Relaxed point defects in CeO2 (Fm-3m)

Each is one defect in a periodic cell, named by the atoms that it adds and removes. Nearby atoms may have rearranged, and its site needn't be the most stable one. Unless it was free, the lattice is the bulk crystal's, which may come from another functional.

Na in place of one Ce atom (Ce19NaO40, charge -3), loosely relaxed in r2SCAN:
60
Lattice="-2.7188 5.4376 8.1563 8.1563 5.4376 2.7188 -8.1563 5.4376 -2.7188" pbc="T T T"
Na -8.154 5.438 -2.717
O -6.716 6.867 -1.278
Ce -2.692 2.682 -0.009
Ce -5.46 5.439 -0.033
Ce 0.002 5.439 0
Ce -2.693 8.194 -0.009
O -4.082 4.07 1.337
O -1.363 4.093 1.333
O -4.083 6.808 1.34
O -1.364 6.783 1.333
O 1.332 4.091 1.365
O 4.038 4.087 1.379
O -6.797 6.787 1.399
O 1.335 6.784 1.363
O 4.037 6.793 1.379
O -1.44 9.442 1.444
O 1.444 9.445 1.442
O -4.117 9.527 1.358
Ce -0.009 2.683 2.695
Ce -2.72 5.439 2.695
Ce 2.693 5.439 2.719
Ce -5.437 8.158 2.723
Ce -0.006 8.189 2.692
Ce -2.683 10.874 2.695
O -1.378 4.086 4.035
O -4.074 6.789 4.041
O -1.377 6.792 4.038
O -9.433 9.445 3.996
O 1.34 4.069 4.084
O 1.34 6.807 4.086
O 4.041 6.786 4.078
O -6.757 9.529 4.082
O -4.054 9.508 4.075
O -1.337 9.522 4.12
O 1.358 9.528 4.118
O -4.054 12.245 4.072
O -1.34 12.227 4.121
O 6.715 6.87 4.162
Ce 2.721 8.158 5.438
Ce -5.409 10.877 5.435
Ce -0.034 5.436 5.461
Ce -2.707 8.123 5.465
Ce 0.001 10.877 5.466
Ce -2.708 13.633 5.463
O -4.158 6.871 6.716
O -1.277 6.868 6.717
O 1.398 6.789 6.799
O -6.754 9.524 6.779
O -4.052 9.53 6.794
O -1.353 9.529 6.825
O 1.366 9.507 6.819
O 4.08 9.528 6.759
O -6.755 12.228 6.778
O -4.051 12.222 6.793
O -1.356 12.222 6.823
O 1.365 12.244 6.818
Ce -0.025 8.123 8.169
Ce 2.743 10.879 8.192
Ce -0.025 13.629 8.164
O 3.994 9.443 9.432

Na in place of one Ce atom (Ce19NaO40, charge -1), loosely relaxed in r2SCAN:
60
Lattice="-2.7188 5.4376 8.1563 8.1563 5.4376 2.7188 -8.1563 5.4376 -2.7188" pbc="T T T"
O -4.076 6.841 -1.347
Ce -5.404 5.361 -0.051
Ce -2.693 2.676 -0.014
Ce 0.02 5.436 0.017
Ce -2.684 8.183 0.022
Na -0.192 10.672 -0.003
O 1.335 1.299 0.723
O -6.794 6.792 1.074
O -4.082 4.067 1.323
O -1.366 4.098 1.324
O 1.373 4.043 1.394
O 4.086 4.154 1.395
O -4.076 6.775 1.355
O 1.336 6.764 1.354
O -4.128 9.514 1.364
O -1.344 6.773 1.452
O -1.453 9.421 1.453
O 1.45 9.414 1.472
Ce -0.089 2.739 2.679
Ce -2.722 5.453 2.728
Ce 2.695 5.464 2.73
Ce -5.43 8.162 2.678
Ce 0.003 8.187 2.734
Ce -2.69 10.881 2.696
O -1.358 4.098 4.014
O -4.066 6.83 4.034
O -9.419 9.423 3.981
O 1.318 4.07 4.116
O 1.345 6.794 4.07
O 4.048 6.786 4.066
O -4.057 9.522 4.088
O 1.368 9.526 4.131
O -6.741 9.554 4.092
O -1.351 9.55 4.103
O -4.077 12.254 4.09
O -1.342 12.261 4.13
O 6.712 6.873 4.172
O -1.364 6.808 4.341
Ce 2.734 8.158 5.426
Ce -5.418 10.911 5.44
Ce 0 10.894 5.414
Ce 0.026 5.373 5.481
Ce -2.773 8.194 5.472
Ce -2.722 13.626 5.471
O -4.151 6.884 6.702
O 4.109 9.549 6.748
O 1.358 12.28 6.686
O 1.357 6.841 6.775
O -6.739 9.546 6.773
O -4.045 9.549 6.793
O -1.309 9.497 6.783
O 1.422 9.577 6.81
O -4.061 12.212 6.85
O -1.358 12.194 6.826
O -1.381 6.748 7.392
Ce 0.132 8.288 8.162
Ce 2.773 10.914 8.173
Ce -0.023 13.618 8.152
O 3.993 9.421 9.411
O 1.32 12.264 9.488

Na in place of one Ce atom (Ce19NaO40, charge +1, atomic moments summing to 1.8 μB), loosely relaxed in r2SCAN:
60
Lattice="-2.7188 5.4376 8.1563 8.1563 5.4376 2.7188 -8.1563 5.4376 -2.7188" pbc="T T T"
O -4.195 6.864 -1.351
Ce -2.648 2.677 -0.018
Ce -5.363 5.335 0.035
Ce 0.012 5.433 0.017
Ce -2.708 8.156 0.04
Na -0.325 10.536 0.016
O 1.228 1.167 0.643
O -6.802 6.784 1.084
O -4.052 4.049 1.347
O -1.349 4.086 1.336
O -4.138 9.515 1.347
O 1.4 3.973 1.368
O 4.115 4.195 1.383
O -4.061 6.762 1.366
O 1.375 6.774 1.354
O 1.426 9.5 1.445
O -1.318 6.754 1.457
O -1.494 9.369 1.483
Ce -0.096 2.76 2.738
Ce -2.707 5.456 2.74
Ce 2.732 5.476 2.721
Ce -5.437 8.17 2.67
Ce 0.009 8.183 2.734
Ce -2.696 10.886 2.694
O -1.348 4.105 4.043
O -4.072 6.858 4.032
O -9.452 9.515 4.019
O 1.328 4.078 4.09
O 1.395 6.786 4.067
O 4.107 6.79 4.064
O 6.821 6.832 4.145
O 1.385 9.505 4.133
O -6.753 9.565 4.077
O -4.073 9.555 4.062
O -1.341 9.581 4.095
O -4.134 12.269 4.105
O -1.379 12.28 4.122
O -1.34 6.83 4.329
Ce 0.06 5.373 5.413
Ce -2.787 8.246 5.382
Ce 2.753 8.162 5.43
Ce -5.458 10.911 5.443
Ce 0.001 10.917 5.4
Ce -2.749 13.629 5.482
O -4.019 6.858 6.727
O 1.341 12.307 6.675
O 1.243 6.876 6.781
O -1.291 9.419 6.787
O -4.044 9.544 6.774
O -6.74 9.551 6.788
O 1.454 9.626 6.805
O 4.127 9.564 6.755
O -1.376 12.199 6.819
O -4.114 12.193 6.86
O -1.49 6.598 7.514
Ce -0.021 13.642 8.148
Ce 0.232 8.405 8.157
Ce 2.819 10.952 8.16
O 3.96 9.383 9.4
O 1.389 12.294 9.471

Na in place of one Ce atom (Ce19NaO40, charge -2, atomic moments summing to 0.9 μB), loosely relaxed in r2SCAN:
60
Lattice="-2.7188 5.4376 8.1563 8.1563 5.4376 2.7188 -8.1563 5.4376 -2.7188" pbc="T T T"
Na -8.139 5.439 -2.709
O -6.718 6.872 -1.278
Ce -2.702 2.704 0.002
Ce -5.452 5.442 -0.022
Ce 0.002 5.442 0.002
Ce -2.699 8.182 0.002
O -4.079 4.078 1.348
O -1.36 4.092 1.344
O -4.079 6.808 1.347
O -1.358 6.792 1.347
O 1.344 4.099 1.366
O 4.052 4.085 1.381
O -6.796 6.794 1.398
O 1.346 6.789 1.366
O 4.054 6.799 1.378
O -4.104 9.527 1.364
O -1.427 9.462 1.432
O 1.44 9.457 1.44
Ce 0.003 2.7 2.705
Ce -2.715 5.443 2.7
Ce 2.699 5.443 2.726
Ce -5.434 8.16 2.725
Ce 0.007 8.189 2.702
Ce -2.692 10.88 2.707
O -1.369 4.089 4.047
O -1.367 6.8 4.049
O -9.439 9.459 4.008
O 1.347 4.074 4.087
O -4.073 6.798 4.058
O 1.346 6.806 4.085
O 4.054 6.797 4.081
O 6.731 6.864 4.149
O -6.761 9.526 4.084
O -4.053 9.514 4.078
O -1.339 9.525 4.109
O 1.363 9.525 4.117
O -4.057 12.248 4.079
O -1.339 12.238 4.112
Ce 2.721 8.16 5.442
Ce -5.411 10.881 5.441
Ce -0.021 5.441 5.457
Ce -2.699 8.139 5.456
Ce 0.008 10.879 5.464
Ce -2.698 13.622 5.457
O -4.142 6.858 6.735
O -1.286 6.864 6.727
O 1.392 6.797 6.803
O -6.758 9.525 6.788
O -4.055 9.525 6.795
O -1.349 9.53 6.819
O 1.368 9.514 6.823
O 4.084 9.526 6.775
O -6.757 12.234 6.786
O -4.052 12.233 6.795
O -1.348 12.226 6.82
O 1.367 12.247 6.822
Ce -0.014 8.133 8.17
Ce 2.733 10.877 8.181
Ce -0.016 13.628 8.172
O 4.015 9.466 9.452

Na in place of one Ce atom (Ce19NaO40, atomic moments summing to 0.9 μB), loosely relaxed in r2SCAN:
60
Lattice="-2.7188 5.4376 8.1563 8.1563 5.4376 2.7188 -8.1563 5.4376 -2.7188" pbc="T T T"
O -4.142 6.842 -1.353
Ce -2.668 2.679 -0.017
Ce -5.373 5.335 0.013
Ce 0.015 5.439 0.013
Ce -2.694 8.173 0.026
Na -0.247 10.605 0.017
O 1.276 1.253 0.674
O -6.801 6.783 1.08
O -4.067 4.05 1.342
O -1.358 4.098 1.327
O 1.377 4.009 1.38
O 4.097 4.169 1.386
O -4.065 6.766 1.36
O 1.359 6.766 1.355
O -4.132 9.512 1.353
O -1.333 6.764 1.457
O -1.472 9.397 1.464
O 1.454 9.451 1.47
Ce -0.103 2.756 2.724
Ce -2.719 5.456 2.734
Ce 2.72 5.467 2.719
Ce -5.429 8.163 2.672
Ce 0.009 8.187 2.727
Ce -2.688 10.888 2.689
O -1.357 4.11 4.027
O -4.072 6.846 4.031
O -9.418 9.459 3.992
O 1.326 4.067 4.102
O 1.375 6.784 4.061
O 4.082 6.784 4.063
O -4.064 9.545 4.067
O 1.375 9.511 4.139
O -6.743 9.558 4.083
O -1.348 9.568 4.093
O -4.113 12.265 4.092
O -1.362 12.274 4.13
O 6.769 6.862 4.163
O -1.356 6.819 4.342
Ce 0.051 5.36 5.431
Ce -2.794 8.234 5.409
Ce 2.74 8.158 5.432
Ce -5.439 10.913 5.44
Ce -0.001 10.903 5.408
Ce -2.734 13.631 5.482
O -4.088 6.88 6.71
O 1.352 12.29 6.673
O 1.291 6.852 6.775
O -6.739 9.547 6.778
O -1.307 9.453 6.781
O -4.047 9.556 6.78
O 1.433 9.595 6.815
O 4.118 9.558 6.757
O -1.368 12.193 6.823
O -4.092 12.207 6.854
O -1.441 6.692 7.487
Ce -0.018 13.624 8.148
Ce 0.169 8.34 8.164
Ce 2.797 10.927 8.171
O 3.987 9.407 9.413
O 1.361 12.276 9.482

Na in place of one Ce atom (Ce19NaO40, charge +1, atomic moments summing to 1.8 μB), loosely relaxed in HSE06:
60
Lattice="-2.7188 5.4376 8.1563 8.1563 5.4376 2.7188 -8.1563 5.4376 -2.7188" pbc="T T T"
O -4.214 6.876 -1.354
Ce -2.638 2.681 -0.031
Ce 0.008 5.428 0.017
Na -0.357 10.49 0.02
Ce -5.355 5.301 0.066
Ce -2.714 8.142 0.051
O 1.224 1.149 0.624
O -6.816 6.772 1.065
O -4.059 4.042 1.348
O -1.351 4.088 1.323
O -4.154 9.506 1.339
O 1.403 3.947 1.367
O 4.122 4.216 1.387
O 1.379 6.749 1.354
O -4.057 6.753 1.368
O -1.312 6.744 1.474
O -1.52 9.35 1.489
O 1.451 9.46 1.488
Ce -2.704 5.452 2.737
Ce 2.734 5.485 2.723
Ce -5.435 8.179 2.666
Ce 0.017 8.178 2.739
Ce -2.698 10.888 2.686
Ce -0.126 2.768 2.753
O -1.345 4.111 4.024
O -4.071 6.87 4.018
O -9.406 9.477 3.991
O -4.061 9.563 4.049
O 1.318 4.077 4.1
O 1.402 6.78 4.062
O 4.107 6.78 4.059
O -6.733 9.585 4.082
O -1.335 9.599 4.083
O -4.158 12.284 4.107
O -1.391 12.287 4.136
O 6.801 6.855 4.169
O 1.383 9.497 4.165
O -1.345 6.833 4.352
Ce 0.075 5.353 5.396
Ce 2.756 8.16 5.434
Ce -2.8 8.284 5.351
Ce -0.009 10.925 5.395
Ce -5.457 10.915 5.452
Ce -2.756 13.628 5.489
O 1.334 12.325 6.645
O -4.031 6.887 6.696
O 1.218 6.894 6.78
O -1.274 9.399 6.781
O -6.732 9.569 6.791
O -4.038 9.555 6.763
O 1.473 9.643 6.828
O 4.141 9.582 6.752
O -1.389 12.181 6.829
O -4.129 12.19 6.879
O -1.494 6.583 7.541
Ce -0.014 13.637 8.143
Ce 0.274 8.463 8.164
Ce 2.843 10.972 8.159
O 3.957 9.368 9.378
O 1.397 12.305 9.466

Na in place of one Ce atom (Ce19NaO40, atomic moments summing to 0.9 μB), loosely relaxed in HSE06:
60
Lattice="-2.7188 5.4376 8.1563 8.1563 5.4376 2.7188 -8.1563 5.4376 -2.7188" pbc="T T T"
O -4.137 6.849 -1.355
Ce -2.666 2.681 -0.027
Ce -5.366 5.313 0.035
Ce 0.014 5.435 0.018
Ce -2.696 8.167 0.034
Na -0.245 10.6 0.01
O 1.298 1.269 0.667
O -6.805 6.779 1.052
O -4.074 4.05 1.341
O -1.362 4.098 1.318
O -4.143 9.506 1.349
O 1.378 4.004 1.382
O 4.098 4.174 1.388
O -4.065 6.76 1.363
O 1.357 6.753 1.352
O -1.33 6.762 1.479
O -1.489 9.388 1.464
O 1.475 9.418 1.503
Ce -0.126 2.76 2.733
Ce -2.718 5.453 2.732
Ce 2.717 5.471 2.716
Ce -5.429 8.167 2.667
Ce 0.016 8.184 2.731
Ce -2.694 10.887 2.684
O -1.352 4.107 4.012
O -4.073 6.848 4.017
O -9.388 9.429 3.966
O 1.315 4.068 4.111
O 1.375 6.778 4.056
O 4.072 6.78 4.059
O -4.058 9.542 4.06
O -6.729 9.567 4.087
O -1.344 9.576 4.082
O -4.122 12.269 4.1
O -1.368 12.275 4.141
O 6.739 6.883 4.187
O 1.374 9.505 4.163
O -1.36 6.818 4.372
Ce 0.065 5.347 5.42
Ce 2.739 8.153 5.439
Ce -2.807 8.255 5.384
Ce -5.442 10.916 5.449
Ce -0.013 10.901 5.41
Ce -2.739 13.626 5.488
O 1.347 12.296 6.649
O -4.114 6.907 6.681
O 1.29 6.86 6.771
O -1.297 9.45 6.778
O -6.73 9.553 6.785
O -4.041 9.563 6.77
O 1.44 9.598 6.833
O 4.124 9.564 6.75
O -1.373 12.182 6.832
O -4.093 12.21 6.87
O -1.42 6.708 7.502
Ce -0.016 13.621 8.144
Ce 0.193 8.366 8.168
Ce 2.805 10.933 8.164
O 3.978 9.399 9.393
O 1.354 12.277 9.472

Na in place of one Ce atom (Ce19NaO40, charge -1), loosely relaxed in HSE06:
60
Lattice="-2.7188 5.4376 8.1563 8.1563 5.4376 2.7188 -8.1563 5.4376 -2.7188" pbc="T T T"
O -4.069 6.838 -1.346
Ce -2.693 2.681 -0.019
Ce -5.387 5.348 -0.032
Ce 0.021 5.439 0.018
Ce -2.69 8.178 0.027
Na -0.187 10.678 -0.002
O 1.355 1.319 0.707
O -6.795 6.791 1.028
O -4.084 4.062 1.325
O -1.371 4.099 1.316
O 1.363 4.049 1.404
O 4.084 4.156 1.399
O -4.072 6.777 1.365
O 1.337 6.757 1.351
O -4.135 9.514 1.368
O -1.344 6.768 1.481
O -1.473 9.407 1.459
O 1.477 9.394 1.499
Ce -0.106 2.749 2.689
Ce -2.73 5.451 2.73
Ce 2.695 5.463 2.722
Ce -5.427 8.162 2.672
Ce 0.011 8.186 2.737
Ce -2.693 10.88 2.7
O -1.36 4.098 4.002
O -4.07 6.826 4.03
O -9.393 9.407 3.954
O 1.319 4.075 4.13
O 1.354 6.794 4.056
O 4.042 6.785 4.059
O -4.058 9.519 4.083
O -6.735 9.559 4.097
O -1.343 9.556 4.089
O -4.082 12.252 4.098
O -1.344 12.26 4.142
O 6.69 6.891 4.198
O 1.368 9.521 4.152
O -1.37 6.808 4.384
Ce 2.732 8.154 5.43
Ce -5.42 10.91 5.444
Ce -0.011 10.891 5.415
Ce 0.043 5.364 5.47
Ce -2.787 8.211 5.456
Ce -2.726 13.62 5.476
O -4.171 6.901 6.685
O 4.11 9.547 6.74
O 1.356 12.284 6.651
O 1.365 6.843 6.764
O -6.735 9.548 6.775
O -1.31 9.503 6.776
O -4.043 9.552 6.785
O 1.426 9.577 6.824
O -1.36 12.193 6.833
O -4.063 12.209 6.864
O -1.357 6.767 7.397
Ce -0.022 13.61 8.145
Ce 0.134 8.294 8.166
Ce 2.775 10.911 8.168
O 3.981 9.406 9.391
O 1.317 12.267 9.477

Na in place of one Ce atom (Ce19NaO40, charge -2, atomic moments summing to 0.8 μB), relaxed in HSE06:
60
Lattice="-2.7188 5.4376 8.1563 8.1563 5.4376 2.7188 -8.1563 5.4376 -2.7188" pbc="T T T"
O -4.107 6.803 -1.364
O -6.762 6.828 -1.319
Ce -2.675 2.668 -0.02
Ce -5.401 5.344 0.016
Ce 0.001 5.437 0.009
Ce -2.714 8.178 -0.008
O -4.076 4.042 1.342
O -1.369 4.105 1.348
O -6.78 6.811 1.314
O -1.356 6.783 1.347
O -4.14 9.505 1.347
O 1.344 4.038 1.379
O 4.042 4.102 1.358
O -4.07 6.776 1.354
O 1.332 6.773 1.365
O 4.033 6.794 1.363
O -1.472 9.423 1.46
O 1.468 9.453 1.458
Ce -0.095 2.749 2.747
Ce 2.692 5.432 2.717
Ce -2.727 5.459 2.708
Ce -5.441 8.16 2.705
Ce -0.014 8.187 2.701
Ce -2.685 10.862 2.701
O -1.399 4.106 4.046
O -4.079 6.798 4.041
O -9.414 9.429 3.981
O 1.31 4.089 4.106
O -1.375 6.808 4.067
O 1.356 6.811 4.08
O 4.07 6.766 4.07
O -6.75 9.538 4.096
O -4.053 9.51 4.073
O -1.327 9.541 4.116
O 1.376 9.527 4.122
O -4.057 12.238 4.077
O -1.343 12.252 4.135
O 6.747 6.884 4.181
Ce 2.74 8.139 5.436
Ce -5.41 10.873 5.436
Ce 0.002 10.897 5.442
Ce -0.022 5.443 5.473
Ce -2.714 8.133 5.464
Ce -2.731 13.625 5.476
O -4.171 6.875 6.7
O 1.413 6.804 6.796
O -1.257 6.895 6.755
O -6.731 9.516 6.791
O -4.031 9.524 6.797
O 1.371 9.521 6.8
O 4.075 9.53 6.758
O -1.332 9.554 6.811
O -4.086 12.204 6.804
O -1.372 12.224 6.832
O 1.353 12.254 6.772
Ce 0.031 8.186 8.085
Ce 2.742 10.881 8.181
Ce -0.022 13.625 8.151
O 3.976 9.416 9.421
Na 5.369 10.799 10.813

Na in place of one Ce atom (Ce19NaO40, charge -3), relaxed in HSE06:
60
Lattice="-2.7188 5.4376 8.1563 8.1563 5.4376 2.7188 -8.1563 5.4376 -2.7188" pbc="T T T"
O -6.697 6.884 -1.261
Na 0.001 0.001 0.001
Ce -2.695 2.689 -0.009
Ce -5.457 5.439 -0.028
Ce -0.001 5.438 0
Ce -2.697 8.187 -0.009
O -4.083 4.07 1.337
O -1.365 4.094 1.331
O -4.084 6.806 1.338
O -1.365 6.782 1.33
O 1.329 4.093 1.366
O 4.035 4.089 1.382
O -6.799 6.788 1.404
O 1.331 6.781 1.365
O 4.035 6.79 1.382
O -4.121 9.527 1.357
O -1.456 9.427 1.46
O 1.46 9.429 1.458
Ce -0.01 2.687 2.698
Ce -2.721 5.439 2.691
Ce 2.691 5.438 2.722
Ce -5.436 8.158 2.72
Ce -0.008 8.186 2.698
Ce -2.687 10.874 2.698
O -1.381 4.088 4.035
O -4.074 6.789 4.036
O -1.38 6.789 4.035
O -9.418 9.429 3.978
O 1.337 4.07 4.085
O 1.339 6.806 4.085
O 4.036 6.787 4.077
O -6.752 9.528 4.082
O -4.054 9.509 4.074
O -1.336 9.524 4.122
O 1.358 9.528 4.122
O -4.053 12.243 4.071
O -1.337 12.227 4.124
O 6.699 6.885 4.179
Ce 2.719 8.158 5.438
Ce -5.408 10.878 5.436
Ce -0.027 5.439 5.46
Ce -2.706 8.127 5.461
Ce 0.002 10.875 5.466
Ce -2.71 13.627 5.459
O -4.176 6.886 6.7
O -1.261 6.884 6.699
O 1.404 6.788 6.8
O -6.751 9.525 6.776
O -4.048 9.532 6.791
O -1.352 9.532 6.83
O 1.367 9.509 6.82
O 4.081 9.528 6.753
O -6.752 12.227 6.776
O -4.047 12.22 6.791
O -1.352 12.22 6.827
O 1.365 12.243 6.82
Ce -0.02 8.126 8.168
Ce 2.742 10.877 8.186
Ce -0.02 13.627 8.166
O 3.978 9.429 9.418
